Relaxed surfaces of SiAl3Ni2 (I4/mmm)

Miller indices refer to the conventional cell with roughly a = 4.0 Å, c = 22.0 Å. A slab's termination, or an adsorbate's site, needn't be the most stable one. Unless it was free, the lattice is the bulk crystal's, which may come from another functional.

A (001) slab (6 Al, 4 Ni and 2 Si atoms), relaxed in r2SCAN:
12
Lattice="3.9725 0 0 0 3.9725 0 0 0 23.0762" pbc="T T F"
Si 0 0 7.077
Al 1.986 0 8.578
Al 0 1.986 8.578
Ni 0 0 10.045
Ni 1.986 1.986 10.108
Al 1.986 0 11.538
Al 0 1.986 11.538
Ni 0 0 12.969
Ni 1.986 1.986 13.031
Al 1.986 0 14.498
Al 0 1.986 14.498
Si 1.986 1.986 15.999
